Relaxed structures: P-43m Cu3VS4(100) on P63mc ZnO(11-20)

2 cells of Cu3VS4(100) on 2 of ZnO(11-20), with [011] along [1-101]; the film is strained by +4.8% and −2.6% in the plane and −0.2% along its normal. The learned potential PET-MAD placed the film on the substrate, for up to three pairs of terminations. DFT then relaxed up to 6 Å on each side of the interface, with the rest of the substrate held and the rest of the film rigid, and the same atoms of each slab alone.

The interface (30 Cu, 56 O, 40 S, 10 V and 56 Zn atoms), relaxed in r2SCAN+rVV10:
192
Lattice="5.2019 5.5981 0 -5.2019 5.5981 0 0 0 61.44" pbc="T T F"
O 0.642 4.628 6.617
O -1.96 6.578 6.614
O 3.242 6.578 6.614
O 0.642 10.227 6.617
Zn -0.137 0.711 6.86
Zn -2.737 4.895 6.862
Zn 2.465 4.895 6.862
Zn -0.137 6.309 6.86
O 0.631 1.843 8.236
Zn 0 3.692 8.184
O -1.97 3.761 8.235
O 3.232 3.761 8.235
O 0.631 7.442 8.236
Zn -2.601 7.509 8.185
Zn 2.601 7.509 8.185
Zn 0 9.29 8.184
O 0.618 4.651 9.833
O -1.984 6.548 9.832
O 3.218 6.548 9.832
O 0.618 10.249 9.833
Zn -0.009 0.916 9.866
Zn -2.609 4.683 9.868
Zn 2.592 4.683 9.868
Zn -0.009 6.514 9.866
O 0.627 1.866 11.455
O -1.973 3.732 11.455
Zn 0.002 3.732 11.455
O 3.228 3.732 11.455
Zn -2.599 7.464 11.455
O 0.627 7.464 11.455
Zn 2.603 7.464 11.455
Zn 0.002 9.33 11.455
Zn 0.002 0.933 13.071
Zn -2.599 4.665 13.071
O 0.627 4.665 13.071
Zn 2.603 4.665 13.071
O -1.974 6.531 13.071
Zn 0.002 6.531 13.071
O 3.228 6.531 13.071
O 0.627 10.263 13.071
O 0.627 1.866 14.687
O -1.973 3.732 14.687
Zn 0.002 3.732 14.687
O 3.228 3.732 14.687
Zn -2.599 7.464 14.687
O 0.627 7.464 14.687
Zn 2.603 7.464 14.687
Zn 0.002 9.33 14.687
Zn 0.002 0.933 16.303
Zn -2.599 4.665 16.303
O 0.627 4.665 16.303
Zn 2.603 4.665 16.303
O -1.974 6.531 16.303
Zn 0.002 6.531 16.303
O 3.228 6.531 16.303
O 0.627 10.263 16.303
O 0.627 1.866 17.919
O -1.973 3.732 17.919
Zn 0.002 3.732 17.919
O 3.228 3.732 17.919
Zn -2.599 7.464 17.919
O 0.627 7.464 17.919
Zn 2.603 7.464 17.919
Zn 0.002 9.33 17.919
Zn 0.002 0.933 19.535
Zn -2.599 4.665 19.535
O 0.627 4.665 19.535
Zn 2.603 4.665 19.535
O -1.974 6.531 19.535
Zn 0.002 6.531 19.535
O 3.228 6.531 19.535
O 0.627 10.263 19.535
O 0.627 1.866 21.151
O -1.973 3.732 21.151
Zn 0.002 3.732 21.151
O 3.228 3.732 21.151
Zn -2.599 7.464 21.151
O 0.627 7.464 21.151
Zn 2.603 7.464 21.151
Zn 0.002 9.33 21.151
Zn -2.601 4.675 22.745
Zn 0.005 0.936 22.767
O 0.632 4.669 22.76
Zn 2.606 4.672 22.759
O -1.971 6.536 22.766
Zn 0.004 6.532 22.766
O 3.233 6.533 22.764
O 0.629 10.266 22.765
O -1.953 3.726 24.341
O 0.637 1.861 24.378
Zn 0.023 3.727 24.367
O 3.226 3.758 24.382
Zn -2.593 7.492 24.363
O 0.628 7.464 24.376
Zn 2.598 7.466 24.367
Zn -0.006 9.324 24.366
Zn -2.602 4.704 25.889
Zn 0.014 0.925 26.02
O 0.637 4.675 25.989
Zn 2.618 4.704 26.027
O -1.955 6.547 25.984
Zn 0.023 6.54 26.034
O 3.244 6.568 26.003
O 0.642 10.261 25.988
Zn 0.027 3.633 27.502
O -1.915 3.783 27.512
Zn 2.557 7.536 27.534
Zn -2.677 7.607 27.465
Zn -0.09 9.202 27.469
O 0.643 1.847 27.583
O 3.246 3.757 27.578
O 0.677 7.483 27.574
Cu -2.612 5.003 28.757
S 0.711 4.295 29.803
S -1.964 6.869 29.832
S 3.201 6.962 29.822
S 0.727 9.875 29.861
V 1.95 5.617 31.016
Cu 1.933 2.82 31.052
Cu -0.643 5.528 31.118
V -3.262 5.621 31.127
Cu 4.549 5.647 31.057
Cu 1.965 8.394 31.128
S 0.693 1.368 32.344
S 3.198 4.305 32.298
S 0.708 6.894 32.337
S -2.039 4.303 32.411
Cu 1.961 5.598 33.722
Cu -3.291 5.651 33.756
S 0.698 4.306 35.133
S -2.024 6.94 35.133
S 3.178 6.94 35.133
S 0.698 9.904 35.133
Cu 1.933 2.822 36.401
V -3.263 5.622 36.399
Cu -0.662 5.621 36.4
V 1.938 5.622 36.399
Cu 4.539 5.621 36.4
Cu 1.933 8.42 36.401
S 0.695 1.338 37.667
S -2.026 4.305 37.668
S 3.176 4.305 37.668
S 0.695 6.936 37.667
Cu -3.264 5.622 39.065
Cu 1.938 5.622 39.065
S 0.698 4.306 40.465
S -2.024 6.94 40.465
S 3.178 6.94 40.465
S 0.698 9.904 40.465
Cu 1.933 2.822 41.733
V -3.263 5.622 41.731
Cu -0.662 5.621 41.732
V 1.938 5.622 41.731
Cu 4.539 5.621 41.732
Cu 1.933 8.42 41.733
S 0.695 1.338 42.999
S -2.026 4.305 43
S 3.176 4.305 43
S 0.695 6.936 42.999
Cu -3.264 5.622 44.397
Cu 1.938 5.622 44.397
S 0.698 4.306 45.797
S -2.024 6.94 45.797
S 3.178 6.94 45.797
S 0.698 9.904 45.797
Cu 1.933 2.822 47.065
V -3.263 5.622 47.063
Cu -0.662 5.621 47.064
V 1.938 5.622 47.063
Cu 4.539 5.621 47.064
Cu 1.933 8.42 47.065
S 0.695 1.338 48.331
S -2.026 4.305 48.332
S 3.176 4.305 48.332
S 0.695 6.936 48.331
Cu -3.26 5.626 49.749
Cu 1.937 5.624 49.711
S 0.704 4.311 51.116
S 3.172 6.943 51.109
S -2.018 6.933 51.154
S 0.695 9.916 51.158
V 1.942 5.626 52.349
Cu 1.902 2.813 52.397
Cu -0.662 5.588 52.406
Cu 4.543 5.675 52.402
Cu 1.98 8.437 52.4
V -3.261 5.625 52.458
S 0.716 1.329 53.683
S -2.036 4.321 53.683
S 3.201 4.285 53.661
S 0.679 6.968 53.659
Cu 1.936 5.623 54.821

The strained slab of P-43m Cu3VS4(100) alone (30 Cu, 40 S and 10 V atoms), relaxed in r2SCAN+rVV10:
80
Lattice="5.2019 5.5981 0 -5.2019 5.5981 0 0 0 40.32" pbc="T T F"
Cu -3.272 5.631 7.082
S 0.705 4.317 8.224
S 3.151 6.946 8.222
S -2.012 6.969 8.244
S 0.668 9.892 8.243
V 1.928 5.632 9.446
Cu 1.899 2.851 9.514
V -3.273 5.632 9.55
Cu -0.671 5.58 9.495
Cu 4.528 5.684 9.491
Cu 1.959 8.414 9.512
S 3.182 4.333 10.747
S 0.675 6.933 10.747
S 0.691 1.356 10.785
S -2.037 4.311 10.787
Cu 1.932 5.636 12.147
Cu -3.272 5.637 12.178
S 0.69 4.321 13.56
S -2.033 6.955 13.56
S 3.169 6.955 13.56
S 0.69 9.919 13.56
Cu 1.925 2.837 14.829
V -3.272 5.637 14.826
Cu -0.671 5.635 14.827
V 1.93 5.637 14.826
Cu 4.531 5.635 14.827
Cu 1.925 8.435 14.829
S 0.687 1.353 16.094
S -2.034 4.32 16.095
S 3.168 4.32 16.095
S 0.687 6.95 16.094
Cu -3.272 5.637 17.492
Cu 1.93 5.637 17.492
S 0.69 4.321 18.892
S -2.033 6.955 18.892
S 3.169 6.955 18.892
S 0.69 9.919 18.892
Cu 1.925 2.837 20.161
V -3.272 5.637 20.158
Cu -0.671 5.635 20.159
V 1.93 5.637 20.158
Cu 4.531 5.635 20.159
Cu 1.925 8.435 20.161
S 0.687 1.353 21.426
S -2.034 4.32 21.427
S 3.168 4.32 21.427
S 0.687 6.95 21.426
Cu -3.272 5.637 22.824
Cu 1.93 5.637 22.824
S 0.69 4.321 24.224
S -2.033 6.955 24.224
S 3.169 6.955 24.224
S 0.69 9.919 24.224
Cu 1.925 2.837 25.493
V -3.272 5.637 25.49
Cu -0.671 5.635 25.491
V 1.93 5.637 25.49
Cu 4.531 5.635 25.491
Cu 1.925 8.435 25.493
S 0.687 1.353 26.758
S -2.034 4.32 26.759
S 3.168 4.32 26.759
S 0.687 6.95 26.758
Cu 1.929 5.638 28.138
Cu -3.269 5.641 28.176
S 0.696 4.325 29.543
S 3.164 6.958 29.536
S -2.026 6.947 29.582
S 0.687 9.931 29.586
Cu 1.894 2.828 30.824
Cu -0.67 5.603 30.833
V 1.934 5.641 30.776
Cu 4.535 5.69 30.829
Cu 1.972 8.451 30.827
V -3.269 5.639 30.885
S 0.707 1.344 32.11
S -2.044 4.335 32.111
S 3.193 4.3 32.088
S 0.671 6.983 32.087
Cu 1.928 5.638 33.248
